Relaxed structures from a DFT study of an N vacancy near the interface of pseudomorphic Al0.25Ga0.75N on GaN(0001)

They can include metastable forms and reference structures, such as a clean host or a free molecule. Learned potentials proposed many of the starting structures, and made any amorphous part.

A periodic cell (Al20Ga140N159, charge -1), relaxed in r2SCAN:
319
Lattice="12.7344 0 0 0 11.0283 0 0 0 25.7721" pbc="T T T"
N 9.517 1.839 0.633
N 6.348 1.846 0.713
N 12.703 1.847 0.717
N 3.143 1.854 0.702
N 1.563 4.605 0.72
N 4.749 4.605 0.732
N 7.941 4.603 0.72
N 11.12 4.599 0.711
N 3.162 7.361 0.719
N 6.351 7.359 0.668
N 9.53 7.363 0.708
N 12.713 7.359 0.67
N 1.572 10.114 0.723
N 4.754 10.104 0.732
N 7.941 10.126 0.678
N 11.121 10.114 0.708
Ga 1.564 0.928 1.345
Ga 4.747 0.927 1.321
Ga 7.938 0.929 1.324
Ga 11.103 0.929 1.319
Ga 3.156 3.683 1.349
Ga 6.347 3.681 1.339
Ga 9.528 3.667 1.322
Ga 12.709 3.683 1.347
Ga 1.566 6.444 1.338
Ga 4.762 6.448 1.339
Ga 7.936 6.443 1.333
Ga 11.125 6.442 1.33
Ga 6.356 9.195 1.324
Ga 9.524 9.203 1.328
Ga 12.712 9.191 1.334
Ga 3.164 9.196 1.354
N 1.573 0.923 3.303
N 4.757 0.925 3.291
N 7.946 0.923 3.288
N 11.121 0.925 3.284
N 3.166 3.682 3.307
N 6.352 3.681 3.299
N 9.536 3.673 3.286
N 12.718 3.68 3.303
N 1.575 6.439 3.298
N 4.764 6.442 3.299
N 7.944 6.438 3.293
N 11.129 6.438 3.291
N 3.167 9.194 3.309
N 6.358 9.193 3.289
N 9.534 9.196 3.289
N 12.717 9.191 3.295
Ga 3.169 1.841 3.93
Ga 6.351 1.84 3.921
Ga 9.534 1.84 3.928
Ga 12.714 1.84 3.927
Ga 1.575 4.601 3.933
Ga 4.762 4.601 3.928
Ga 7.946 4.598 3.921
Ga 11.125 4.598 3.924
Ga 3.17 7.355 3.932
Ga 6.356 7.359 3.93
Ga 9.537 7.357 3.922
Ga 12.719 7.356 3.931
Ga 1.575 10.112 3.931
Ga 4.765 10.114 3.922
Ga 7.946 10.114 3.924
Ga 11.126 10.114 3.921
N 3.176 1.839 5.888
N 6.36 1.838 5.882
N 9.543 1.839 5.885
N 12.725 1.839 5.886
N 1.583 4.597 5.89
N 4.769 4.597 5.887
N 7.953 4.596 5.882
N 11.134 4.596 5.883
N 3.176 7.352 5.889
N 6.36 7.354 5.887
N 9.544 7.354 5.882
N 12.727 7.353 5.888
N 1.584 10.11 5.889
N 4.769 10.11 5.883
N 7.952 10.111 5.883
N 11.135 10.111 5.881
Ga 1.584 0.92 6.52
Ga 4.769 0.919 6.519
Ga 7.951 0.92 6.519
Ga 11.135 0.919 6.52
Ga 3.177 3.677 6.521
Ga 6.361 3.676 6.518
Ga 9.543 3.677 6.519
Ga 12.726 3.677 6.521
Ga 1.585 6.434 6.524
Ga 4.769 6.434 6.522
Ga 7.953 6.434 6.517
Ga 11.135 6.434 6.519
Ga 3.178 9.191 6.521
Ga 6.361 9.192 6.52
Ga 9.544 9.191 6.519
Ga 12.727 9.191 6.52
N 1.593 0.917 8.476
N 4.776 0.917 8.475
N 7.959 0.916 8.474
N 11.144 0.917 8.475
N 0.001 3.674 8.479
N 3.184 3.674 8.477
N 6.367 3.674 8.477
N 9.551 3.674 8.474
N 1.593 6.431 8.479
N 4.775 6.431 8.478
N 7.959 6.431 8.473
N 11.143 6.431 8.475
N 0.001 9.188 8.476
N 3.184 9.188 8.479
N 6.367 9.188 8.475
N 9.551 9.187 8.476
Ga 0.003 1.834 9.114
Ga 3.185 1.836 9.113
Ga 6.368 1.834 9.113
Ga 9.552 1.836 9.11
Ga 1.595 4.593 9.117
Ga 4.775 4.593 9.116
Ga 7.96 4.593 9.112
Ga 11.143 4.593 9.113
Ga 0.001 7.35 9.113
Ga 3.185 7.349 9.118
Ga 6.368 7.349 9.112
Ga 9.551 7.347 9.113
Ga 1.593 10.108 9.116
Ga 4.777 10.108 9.114
Ga 7.959 10.107 9.113
Ga 11.145 10.107 9.112
N 0.012 1.831 11.068
N 3.193 1.834 11.065
N 6.376 1.83 11.067
N 9.56 1.833 11.061
N 1.604 4.591 11.072
N 4.78 4.591 11.071
N 7.968 4.591 11.066
N 11.15 4.591 11.067
N 0.009 7.347 11.065
N 3.193 7.345 11.073
N 6.374 7.345 11.064
N 9.558 7.341 11.066
N 1.6 10.106 11.071
N 4.785 10.106 11.068
N 7.964 10.103 11.067
N 11.155 10.104 11.065
Ga 1.606 0.915 11.715
Ga 4.783 0.914 11.712
Ga 7.97 0.913 11.707
Ga 11.153 0.913 11.704
Ga 0.01 3.671 11.7
Ga 3.194 3.668 11.718
Ga 6.375 3.671 11.701
Ga 9.558 3.672 11.707
Ga 1.6 6.429 11.715
Ga 4.785 6.427 11.717
Ga 7.964 6.427 11.712
Ga 11.153 6.428 11.711
Ga 0.011 9.183 11.711
Ga 3.194 9.186 11.705
Ga 6.372 9.181 11.71
Ga 9.561 9.182 11.694
N 0.017 3.67 13.644
N 6.381 3.667 13.643
N 3.202 9.184 13.649
N 9.57 9.175 13.635
N 1.646 0.93 13.672
N 4.762 0.929 13.666
N 8.009 0.926 13.662
N 11.135 0.927 13.657
N 3.201 3.631 13.677
N 9.564 3.638 13.661
N 1.577 6.444 13.672
N 4.819 6.439 13.676
N 7.939 6.44 13.669
N 11.19 6.443 13.667
N 0.019 9.146 13.668
N 6.375 9.142 13.664
Ga 0.021 1.831 14.288
Al 3.208 1.828 14.29
Ga 6.385 1.829 14.289
Al 9.576 1.833 14.257
Ga 1.608 4.588 14.295
Ga 4.795 4.583 14.305
Ga 7.969 4.583 14.297
Ga 11.158 4.586 14.29
Al 0.016 7.344 14.279
Ga 3.2 7.347 14.299
Al 6.38 7.342 14.282
Ga 9.564 7.339 14.289
Ga 1.611 10.101 14.295
Ga 4.792 10.107 14.301
Ga 7.975 10.089 14.273
Ga 11.159 10.099 14.283
N 9.597 1.839 16.135
N 3.224 1.826 16.182
N 0.033 1.867 16.238
N 6.404 1.856 16.233
N 1.582 4.572 16.247
N 11.194 4.567 16.241
N 0.019 7.343 16.169
N 6.384 7.339 16.172
N 9.566 7.364 16.24
N 1.647 10.082 16.246
N 8.012 10.054 16.212
N 11.133 10.078 16.233
N 4.834 4.559 16.259
N 7.938 4.559 16.251
N 3.205 7.386 16.252
N 4.768 10.096 16.254
Ga 8.018 0.893 16.794
Ga 11.167 0.912 16.84
Al 0.021 3.667 16.85
Ga 9.568 3.658 16.848
Al 9.572 9.169 16.836
Ga 1.63 0.916 16.857
Ga 4.821 0.926 16.9
Al 6.389 3.638 16.882
Ga 3.204 3.659 16.864
Ga 1.606 6.433 16.86
Ga 4.801 6.423 16.862
Ga 7.965 6.417 16.864
Ga 11.167 6.425 16.854
Ga 0.023 9.176 16.853
Al 3.212 9.192 16.864
Ga 6.384 9.174 16.856
N 8.127 0.865 18.69
N 0.016 3.671 18.738
N 9.588 9.148 18.721
N 1.664 0.934 18.802
N 11.168 0.923 18.788
N 3.193 3.637 18.811
N 6.382 3.613 18.78
N 9.562 3.63 18.799
N 4.822 6.44 18.811
N 7.93 6.426 18.821
N 11.194 6.438 18.806
N 1.577 6.455 18.812
N 0.026 9.145 18.804
N 6.379 9.145 18.805
N 3.218 9.204 18.753
N 4.822 0.967 18.861
Ga 0.037 1.837 19.419
Al 3.22 1.84 19.438
Al 9.606 1.819 19.376
Ga 1.599 4.592 19.422
Ga 4.798 4.572 19.424
Ga 7.943 4.553 19.442
Ga 11.157 4.579 19.415
Al 0.012 7.348 19.414
Al 6.374 7.349 19.42
Ga 9.561 7.332 19.417
Ga 3.204 7.37 19.423
Ga 1.621 10.108 19.421
Ga 8.002 10.075 19.38
Ga 11.156 10.093 19.404
Ga 4.803 10.143 19.466
Ga 6.566 1.753 19.554
N 9.606 1.841 21.261
N 3.083 1.871 21.302
N 6.353 7.37 21.307
N 12.722 7.357 21.301
N 8.007 10.057 21.335
N 12.717 1.881 21.372
N 7.834 4.503 21.399
N 1.526 4.606 21.377
N 4.746 4.628 21.373
N 11.147 4.577 21.37
N 3.177 7.443 21.378
N 9.53 7.361 21.373
N 1.615 10.102 21.377
N 11.108 10.077 21.361
N 4.761 10.211 21.414
Ga 7.89 0.974 21.718
Ga 1.572 0.931 21.986
Ga 11.13 0.914 21.965
Al 6.193 3.598 22.042
Ga 3.144 3.682 21.98
Ga 9.513 3.651 21.96
Al 12.71 3.681 21.972
Ga 7.913 6.405 21.973
Ga 11.137 6.432 21.974
Ga 1.582 6.464 21.975
Ga 4.763 6.472 21.978
Ga 6.353 9.228 21.965
Al 9.543 9.178 21.962
Ga 12.733 9.185 21.973
Al 3.206 9.261 21.982
Ga 4.815 1.237 22.059
N 7.929 0.974 23.801
N 1.585 0.948 23.948
N 11.075 0.941 23.924
N 3.15 3.646 23.948
N 9.525 3.646 23.921
N 6.339 3.707 23.924
N 12.707 3.683 23.869
N 1.537 6.464 23.934
N 4.786 6.468 23.94
N 7.904 6.461 23.93
N 11.158 6.46 23.933
N 3.159 9.199 23.877
N 6.344 9.159 23.928
N 9.53 9.2 23.857
N 12.715 9.156 23.933
N 4.669 0.932 24.039
Ga 6.32 1.845 24.511
Al 9.495 1.838 24.485
Ga 12.695 1.849 24.531
Ga 1.559 4.604 24.533
Ga 7.934 4.604 24.533
Ga 11.118 4.597 24.524
Ga 3.162 7.371 24.532
Al 6.349 7.366 24.536
Ga 9.527 7.368 24.521
Al 12.714 7.36 24.54
Ga 1.575 10.117 24.537
Ga 4.745 10.114 24.538
Ga 7.932 10.149 24.47
Ga 11.116 10.113 24.522
Al 3.136 1.847 24.576
Ga 4.741 4.61 24.55

A periodic cell (Al20Ga140N159, net moment 1 μB), relaxed in r2SCAN:
319
Lattice="12.7344 0 0 0 11.0283 0 0 0 25.7721" pbc="T T T"
N 3.203 1.837 0.643
N 0.016 1.843 0.713
N 6.377 1.842 0.71
N 9.57 1.844 0.682
N 1.602 4.596 0.71
N 4.787 4.596 0.711
N 7.969 4.597 0.717
N 11.157 4.598 0.715
N 0.01 7.354 0.667
N 3.194 7.358 0.708
N 6.375 7.354 0.666
N 9.561 7.356 0.714
N 1.603 10.11 0.708
N 4.784 10.119 0.689
N 7.97 10.105 0.721
N 11.151 10.11 0.717
Ga 1.614 0.925 1.329
Ga 4.782 0.924 1.334
Ga 7.976 0.923 1.335
Ga 11.154 0.923 1.343
Ga 0.012 3.679 1.35
Ga 3.195 3.667 1.33
Ga 6.377 3.677 1.348
Ga 9.564 3.675 1.345
Ga 1.598 6.438 1.335
Ga 4.789 6.438 1.336
Ga 7.962 6.441 1.34
Ga 11.158 6.439 1.34
Ga 0.011 9.186 1.338
Ga 3.197 9.196 1.339
Ga 6.372 9.189 1.332
Ga 9.561 9.191 1.354
N 1.603 0.922 3.287
N 4.78 0.921 3.29
N 7.968 0.921 3.293
N 11.15 0.921 3.298
N 0.007 3.677 3.301
N 3.19 3.672 3.287
N 6.374 3.677 3.3
N 9.558 3.677 3.299
N 1.597 6.435 3.292
N 4.783 6.435 3.292
N 7.963 6.436 3.295
N 11.151 6.436 3.295
N 0.008 9.189 3.294
N 3.192 9.192 3.293
N 6.37 9.19 3.29
N 9.558 9.191 3.305
Ga 0.01 1.838 3.93
Ga 3.191 1.838 3.933
Ga 6.374 1.838 3.929
Ga 9.558 1.839 3.935
Ga 1.601 4.596 3.929
Ga 4.78 4.596 3.928
Ga 7.965 4.597 3.933
Ga 11.149 4.597 3.934
Ga 0.007 7.353 3.935
Ga 3.19 7.354 3.928
Ga 6.372 7.354 3.933
Ga 9.557 7.352 3.934
Ga 1.599 10.111 3.927
Ga 4.782 10.111 3.93
Ga 7.963 10.111 3.929
Ga 11.151 10.11 3.933
N 0.004 1.837 5.886
N 3.187 1.838 5.887
N 6.37 1.837 5.886
N 9.553 1.838 5.889
N 1.595 4.595 5.885
N 4.777 4.595 5.885
N 7.961 4.595 5.888
N 11.145 4.595 5.889
N 0.003 7.352 5.888
N 3.186 7.352 5.884
N 6.369 7.352 5.888
N 9.553 7.351 5.888
N 1.595 10.11 5.884
N 4.778 10.11 5.885
N 7.96 10.109 5.886
N 11.146 10.109 5.888
Ga 1.594 0.918 6.523
Ga 4.778 0.918 6.523
Ga 7.96 0.918 6.523
Ga 11.145 0.919 6.524
Ga 0.003 3.676 6.524
Ga 3.186 3.676 6.523
Ga 6.369 3.676 6.523
Ga 9.553 3.676 6.525
Ga 1.595 6.433 6.523
Ga 4.777 6.433 6.522
Ga 7.961 6.433 6.525
Ga 11.144 6.433 6.525
Ga 0.003 9.191 6.523
Ga 3.185 9.19 6.523
Ga 6.369 9.19 6.524
Ga 9.552 9.19 6.524
N 1.589 0.917 8.478
N 4.774 0.917 8.478
N 7.957 0.918 8.478
N 11.14 0.918 8.479
N 3.182 3.675 8.477
N 6.365 3.675 8.48
N 9.548 3.675 8.479
N 12.732 3.675 8.481
N 1.59 6.431 8.477
N 4.774 6.431 8.477
N 7.957 6.431 8.48
N 11.14 6.432 8.48
N 3.182 9.188 8.48
N 6.365 9.189 8.478
N 9.548 9.189 8.481
N 12.732 9.189 8.478
Ga 3.181 1.837 9.113
Ga 6.365 1.835 9.116
Ga 9.548 1.837 9.115
Ga 12.731 1.835 9.116
Ga 1.591 4.594 9.116
Ga 4.772 4.594 9.116
Ga 7.958 4.594 9.118
Ga 11.139 4.594 9.118
Ga 3.182 7.349 9.115
Ga 9.548 7.35 9.118
Ga 6.365 7.35 9.115
Ga 12.732 7.351 9.114
Ga 1.588 10.108 9.115
Ga 4.774 10.108 9.116
Ga 7.956 10.108 9.117
Ga 11.141 10.108 9.117
N 3.177 1.836 11.066
N 6.361 1.833 11.072
N 9.544 1.836 11.068
N 12.726 1.833 11.072
N 1.587 4.594 11.071
N 4.768 4.594 11.071
N 7.955 4.593 11.074
N 11.133 4.594 11.074
N 3.178 7.345 11.071
N 6.362 7.349 11.068
N 9.544 7.347 11.075
N 12.728 7.349 11.067
N 1.583 10.107 11.07
N 4.772 10.107 11.072
N 7.951 10.108 11.072
N 11.137 10.108 11.073
Ga 1.585 0.917 11.708
Ga 4.767 0.917 11.71
Ga 7.953 0.917 11.712
Ga 11.132 0.918 11.713
Ga 3.178 3.673 11.71
Ga 6.361 3.673 11.701
Ga 9.543 3.671 11.716
Ga 12.727 3.674 11.7
Ga 1.583 6.431 11.71
Ga 4.771 6.43 11.712
Ga 7.951 6.43 11.715
Ga 11.137 6.432 11.713
Ga 3.176 9.186 11.697
Ga 6.362 9.185 11.711
Ga 9.543 9.188 11.703
Ga 12.727 9.186 11.711
N 6.357 3.671 13.648
N 12.723 3.673 13.647
N 3.171 9.183 13.643
N 1.608 0.933 13.666
N 4.732 0.932 13.67
N 7.978 0.934 13.672
N 11.096 0.934 13.674
N 3.175 3.639 13.669
N 9.539 3.635 13.678
N 1.55 6.447 13.67
N 4.798 6.445 13.673
N 7.919 6.445 13.676
N 11.162 6.448 13.673
N 6.361 9.149 13.671
N 9.538 9.188 13.651
N 12.722 9.151 13.67
Al 3.168 1.836 14.266
Ga 6.356 1.834 14.287
Al 9.535 1.833 14.284
Ga 12.721 1.835 14.286
Ga 1.581 4.591 14.286
Ga 4.768 4.589 14.292
Ga 7.946 4.589 14.297
Ga 11.132 4.592 14.289
Ga 3.174 7.346 14.286
Al 6.358 7.347 14.278
Al 12.724 7.349 14.275
Ga 9.54 7.35 14.292
Ga 1.581 10.104 14.283
Ga 4.764 10.1 14.28
Ga 7.948 10.109 14.295
Ga 11.13 10.105 14.29
N 3.159 1.838 16.156
N 9.525 1.831 16.181
N 6.345 1.865 16.242
N 12.714 1.871 16.241
N 1.547 4.573 16.242
N 11.16 4.575 16.246
N 6.357 7.346 16.172
N 12.722 7.348 16.169
N 3.174 7.377 16.242
N 9.537 7.388 16.249
N 1.609 10.085 16.239
N 4.731 10.075 16.232
N 11.096 10.087 16.246
N 4.8 4.567 16.253
N 7.909 4.567 16.257
N 7.975 10.097 16.255
Ga 1.578 0.917 16.84
Ga 4.741 0.909 16.819
Ga 3.17 3.665 16.845
Al 12.721 3.672 16.844
Ga 1.573 6.431 16.847
Al 3.169 9.18 16.837
Ga 6.356 9.179 16.85
Ga 12.72 9.18 16.847
Ga 7.932 0.927 16.876
Ga 11.118 0.918 16.85
Al 6.353 3.655 16.863
Ga 9.539 3.665 16.853
Ga 4.772 6.429 16.852
Ga 7.941 6.431 16.852
Ga 11.136 6.436 16.851
Al 9.534 9.192 16.853
N 12.723 3.674 18.736
N 3.163 9.171 18.728
N 9.53 9.199 18.746
N 1.593 0.931 18.795
N 4.674 0.902 18.755
N 11.085 0.936 18.804
N 3.174 3.636 18.801
N 6.355 3.64 18.771
N 9.544 3.638 18.808
N 1.547 6.447 18.804
N 4.804 6.441 18.812
N 7.917 6.445 18.808
N 11.164 6.455 18.808
N 6.36 9.148 18.806
N 12.719 9.15 18.804
N 7.938 0.958 18.85
Al 3.149 1.832 19.388
Al 9.531 1.841 19.42
Ga 12.712 1.842 19.41
Ga 1.577 4.588 19.408
Ga 4.776 4.578 19.418
Ga 7.948 4.583 19.408
Ga 11.141 4.594 19.413
Ga 3.174 7.347 19.409
Al 6.362 7.35 19.411
Ga 9.54 7.364 19.413
Al 12.726 7.352 19.409
Ga 1.584 10.101 19.404
Ga 4.748 10.086 19.39
Ga 7.946 10.122 19.435
Ga 11.124 10.107 19.413
Ga 6.256 1.802 19.496
N 3.155 1.845 21.276
N 9.602 1.854 21.299
N 0.005 7.355 21.297
N 6.374 7.362 21.3
N 4.743 10.085 21.348
N 0.008 1.88 21.367
N 4.849 4.542 21.379
N 1.57 4.58 21.366
N 7.953 4.59 21.365
N 11.188 4.591 21.37
N 3.194 7.381 21.367
N 9.55 7.415 21.37
N 1.626 10.086 21.362
N 11.114 10.095 21.371
N 7.983 10.156 21.391
Ga 4.808 0.959 21.84
Ga 1.598 0.917 21.968
Ga 11.155 0.923 21.98
Ga 7.959 1.048 22.013
Al 0.01 3.68 21.972
Ga 3.192 3.664 21.966
Al 6.437 3.688 22.008
Ga 9.573 3.672 21.979
Ga 1.589 6.438 21.972
Ga 4.797 6.432 21.973
Ga 7.962 6.457 21.975
Ga 11.151 6.45 21.973
Ga 0.001 9.183 21.972
Al 3.187 9.19 21.966
Ga 6.375 9.204 21.97
Al 9.544 9.223 21.979
N 4.78 0.96 23.846
N 1.645 0.94 23.923
N 11.129 0.942 23.937
N 3.195 3.641 23.921
N 9.567 3.639 23.936
N 0.013 3.679 23.865
N 6.38 3.679 23.879
N 1.567 6.457 23.928
N 4.821 6.454 23.927
N 7.934 6.455 23.931
N 11.187 6.458 23.93
N 0.01 9.153 23.929
N 3.196 9.196 23.858
N 6.379 9.152 23.926
N 9.562 9.192 23.87
N 8.029 0.933 23.98
Ga 0.02 1.846 24.533
Al 3.211 1.839 24.509
Ga 6.393 1.837 24.528
Ga 1.599 4.596 24.53
Ga 4.784 4.597 24.533
Ga 7.978 4.598 24.541
Ga 11.162 4.598 24.534
Al 0.01 7.356 24.541
Ga 3.195 7.363 24.528
Al 6.376 7.356 24.54
Ga 9.562 7.361 24.534
Ga 1.607 10.109 24.528
Ga 4.788 10.126 24.499
Ga 7.977 10.103 24.54
Ga 11.15 10.11 24.537
Al 9.578 1.842 24.56

A periodic cell (Al20Ga140N159, net moment 1 μB), relaxed in r2SCAN:
319
Lattice="12.7344 0 0 0 11.0283 0 0 0 25.7721" pbc="T T T"
N 9.529 1.836 0.643
N 3.162 1.844 0.683
N 6.355 1.841 0.71
N 12.716 1.843 0.713
N 1.575 4.598 0.715
N 4.763 4.596 0.716
N 7.945 4.596 0.71
N 11.13 4.596 0.71
N 3.171 7.355 0.714
N 6.357 7.354 0.666
N 9.538 7.358 0.708
N 12.722 7.354 0.667
N 1.581 10.11 0.717
N 4.761 10.104 0.722
N 7.948 10.118 0.688
N 11.128 10.11 0.708
Ga 1.577 0.923 1.344
Ga 4.755 0.923 1.335
Ga 7.949 0.924 1.334
Ga 11.117 0.924 1.328
Ga 3.168 3.675 1.345
Ga 6.355 3.676 1.348
Ga 9.537 3.667 1.329
Ga 12.72 3.678 1.35
Ga 1.574 6.439 1.339
Ga 4.77 6.44 1.339
Ga 7.943 6.438 1.336
Ga 11.134 6.438 1.335
Ga 6.36 9.188 1.332
Ga 9.535 9.196 1.339
Ga 12.721 9.186 1.338
Ga 3.171 9.19 1.354
N 1.581 0.92 3.298
N 4.764 0.921 3.293
N 7.951 0.921 3.289
N 11.128 0.922 3.287
N 3.174 3.677 3.299
N 6.358 3.677 3.3
N 9.541 3.672 3.287
N 12.724 3.677 3.301
N 1.581 6.436 3.295
N 4.769 6.436 3.295
N 7.949 6.434 3.291
N 11.135 6.435 3.291
N 3.174 9.19 3.305
N 6.361 9.189 3.29
N 9.54 9.192 3.293
N 12.724 9.189 3.294
Ga 3.174 1.839 3.935
Ga 6.358 1.837 3.929
Ga 9.541 1.838 3.933
Ga 12.722 1.838 3.93
Ga 1.582 4.597 3.934
Ga 4.767 4.597 3.933
Ga 7.952 4.595 3.928
Ga 11.131 4.596 3.929
Ga 3.175 7.352 3.933
Ga 6.36 7.354 3.933
Ga 9.542 7.354 3.928
Ga 12.725 7.353 3.934
Ga 1.581 10.11 3.933
Ga 4.769 10.11 3.929
Ga 7.95 10.111 3.93
Ga 11.133 10.111 3.927
N 3.179 1.838 5.889
N 6.363 1.837 5.885
N 9.546 1.838 5.887
N 12.728 1.837 5.886
N 1.587 4.595 5.888
N 4.771 4.595 5.888
N 7.955 4.595 5.884
N 11.137 4.595 5.885
N 3.179 7.351 5.888
N 6.363 7.352 5.887
N 9.546 7.352 5.884
N 12.729 7.352 5.888
N 1.587 10.109 5.888
N 4.772 10.109 5.886
N 7.954 10.109 5.885
N 11.137 10.109 5.884
Ga 1.586 0.919 6.524
Ga 4.771 0.918 6.523
Ga 7.954 0.918 6.523
Ga 11.138 0.918 6.523
Ga 3.179 3.676 6.524
Ga 6.363 3.676 6.523
Ga 9.546 3.676 6.523
Ga 12.729 3.676 6.524
Ga 1.587 6.433 6.525
Ga 4.771 6.433 6.525
Ga 7.955 6.433 6.522
Ga 11.137 6.433 6.522
Ga 3.179 9.19 6.524
Ga 6.363 9.19 6.523
Ga 9.546 9.19 6.522
Ga 12.729 9.19 6.523
N 1.591 0.918 8.478
N 4.775 0.918 8.478
N 7.958 0.917 8.478
N 11.142 0.918 8.478
N 0 3.675 8.481
N 3.183 3.675 8.479
N 6.366 3.675 8.48
N 9.55 3.675 8.477
N 1.592 6.432 8.48
N 4.775 6.431 8.479
N 7.958 6.431 8.477
N 11.142 6.432 8.477
N 0 9.189 8.478
N 3.183 9.189 8.481
N 6.367 9.189 8.478
N 9.55 9.188 8.479
Ga 0.001 1.835 9.116
Ga 3.184 1.837 9.115
Ga 6.367 1.835 9.116
Ga 9.551 1.837 9.113
Ga 1.593 4.594 9.117
Ga 4.774 4.594 9.117
Ga 7.96 4.594 9.115
Ga 11.141 4.594 9.115
Ga 3.184 7.35 9.118
Ga 9.55 7.349 9.115
Ga 0 7.351 9.114
Ga 6.367 7.35 9.115
Ga 1.591 10.109 9.117
Ga 4.776 10.108 9.116
Ga 7.958 10.108 9.116
Ga 11.144 10.108 9.115
N 0.006 1.833 11.072
N 3.189 1.836 11.068
N 6.372 1.833 11.072
N 9.556 1.836 11.066
N 1.6 4.594 11.074
N 4.777 4.594 11.074
N 7.964 4.594 11.071
N 11.145 4.594 11.071
N 0.005 7.349 11.067
N 3.188 7.348 11.074
N 6.37 7.349 11.068
N 9.554 7.345 11.071
N 1.595 10.108 11.073
N 4.782 10.108 11.072
N 7.96 10.107 11.072
N 11.15 10.107 11.07
Ga 1.6 0.918 11.713
Ga 4.779 0.917 11.712
Ga 7.965 0.917 11.71
Ga 11.147 0.917 11.708
Ga 0.005 3.674 11.7
Ga 3.189 3.671 11.716
Ga 6.371 3.673 11.701
Ga 9.554 3.673 11.709
Ga 1.595 6.432 11.712
Ga 4.781 6.43 11.715
Ga 7.961 6.431 11.712
Ga 11.149 6.431 11.71
Ga 0.005 9.186 11.71
Ga 3.189 9.188 11.703
Ga 6.37 9.185 11.711
Ga 9.556 9.186 11.697
N 0.009 3.673 13.646
N 6.374 3.672 13.648
N 9.56 9.183 13.643
N 1.636 0.934 13.674
N 4.754 0.934 13.672
N 8 0.932 13.669
N 11.124 0.933 13.666
N 3.193 3.636 13.677
N 9.557 3.64 13.669
N 1.57 6.448 13.673
N 4.813 6.445 13.676
N 7.934 6.446 13.672
N 11.182 6.448 13.67
N 6.371 9.149 13.671
N 0.01 9.151 13.67
N 3.194 9.188 13.651
Ga 0.012 1.835 14.286
Al 3.198 1.833 14.284
Ga 6.377 1.834 14.287
Al 9.564 1.836 14.266
Ga 1.6 4.592 14.289
Ga 4.786 4.589 14.296
Ga 7.964 4.589 14.292
Ga 11.151 4.591 14.286
Al 0.009 7.349 14.275
Al 6.374 7.348 14.277
Ga 9.558 7.346 14.286
Ga 3.192 7.351 14.292
Ga 1.602 10.106 14.29
Ga 4.784 10.11 14.295
Ga 7.967 10.1 14.28
Ga 11.151 10.105 14.283
N 3.208 1.831 16.181
N 9.574 1.838 16.155
N 0.018 1.871 16.241
N 6.388 1.866 16.242
N 1.573 4.575 16.246
N 11.185 4.573 16.242
N 0.01 7.349 16.169
N 6.376 7.347 16.172
N 3.196 7.388 16.249
N 9.559 7.377 16.242
N 1.636 10.088 16.246
N 8.001 10.075 16.232
N 11.123 10.085 16.239
N 4.823 4.568 16.257
N 7.933 4.568 16.252
N 4.757 10.098 16.255
Ga 7.991 0.909 16.819
Ga 11.154 0.917 16.84
Al 0.011 3.673 16.844
Ga 9.562 3.665 16.844
Ga 11.159 6.432 16.847
Ga 0.012 9.18 16.848
Ga 6.376 9.179 16.85
Al 9.563 9.18 16.837
Ga 1.615 0.919 16.85
Ga 4.801 0.927 16.877
Ga 3.193 3.665 16.853
Al 6.38 3.656 16.862
Ga 1.596 6.436 16.851
Ga 4.791 6.431 16.852
Ga 7.96 6.429 16.852
Al 3.198 9.192 16.853
N 0.009 3.674 18.736
N 3.202 9.199 18.746
N 9.569 9.172 18.728
N 1.648 0.937 18.804
N 8.059 0.903 18.754
N 11.14 0.932 18.795
N 3.188 3.638 18.808
N 6.377 3.643 18.769
N 9.559 3.636 18.801
N 4.816 6.445 18.808
N 7.929 6.441 18.812
N 11.185 6.447 18.804
N 1.568 6.455 18.808
N 0.013 9.15 18.804
N 6.372 9.149 18.806
N 4.796 0.959 18.852
Ga 0.021 1.842 19.41
Al 3.202 1.841 19.421
Al 9.584 1.833 19.388
Ga 1.592 4.594 19.413
Ga 4.785 4.583 19.407
Ga 7.957 4.579 19.417
Ga 11.156 4.589 19.408
Ga 9.558 7.348 19.409
Al 0.007 7.352 19.409
Ga 3.193 7.364 19.413
Al 6.371 7.35 19.411
Ga 1.608 10.107 19.413
Ga 4.787 10.122 19.435
Ga 7.983 10.087 19.389
Ga 11.148 10.101 19.404
Ga 6.479 1.806 19.496
N 9.578 1.846 21.276
N 3.131 1.853 21.3
N 6.358 7.362 21.3
N 12.728 7.355 21.297
N 7.987 10.089 21.348
N 12.724 1.88 21.367
N 7.885 4.544 21.378
N 1.545 4.59 21.37
N 4.781 4.587 21.364
N 11.162 4.581 21.366
N 3.182 7.412 21.371
N 9.538 7.383 21.367
N 1.618 10.095 21.371
N 11.106 10.086 21.361
N 4.748 10.153 21.392
Ga 7.923 0.963 21.84
Ga 1.577 0.923 21.981
Ga 11.134 0.917 21.968
Ga 4.772 1.044 22.016
Ga 3.159 3.671 21.979
Al 6.299 3.686 22.005
Ga 9.541 3.665 21.966
Al 12.722 3.68 21.972
Ga 1.581 6.449 21.973
Ga 7.936 6.433 21.973
Ga 11.143 6.439 21.972
Ga 4.771 6.455 21.975
Al 3.188 9.22 21.979
Ga 6.356 9.204 21.971
Al 9.544 9.192 21.966
Ga 12.73 9.183 21.972
N 7.952 0.961 23.846
N 1.603 0.941 23.937
N 11.087 0.939 23.923
N 3.165 3.638 23.936
N 9.537 3.641 23.92
N 6.352 3.677 23.877
N 12.719 3.679 23.865
N 1.545 6.457 23.93
N 4.798 6.454 23.93
N 7.911 6.454 23.926
N 11.165 6.458 23.928
N 3.169 9.191 23.87
N 6.352 9.152 23.926
N 9.535 9.196 23.857
N 12.721 9.153 23.929
N 4.701 0.93 23.984
Ga 6.338 1.836 24.528
Al 9.521 1.839 24.509
Ga 12.711 1.845 24.533
Ga 1.57 4.598 24.534
Ga 4.755 4.597 24.54
Ga 7.948 4.596 24.532
Ga 11.132 4.596 24.529
Ga 3.17 7.36 24.534
Al 6.356 7.356 24.54
Ga 9.537 7.363 24.527
Al 12.722 7.356 24.541
Ga 1.582 10.11 24.537
Ga 4.754 10.102 24.541
Ga 7.943 10.126 24.498
Ga 11.125 10.109 24.528
Al 3.153 1.842 24.561
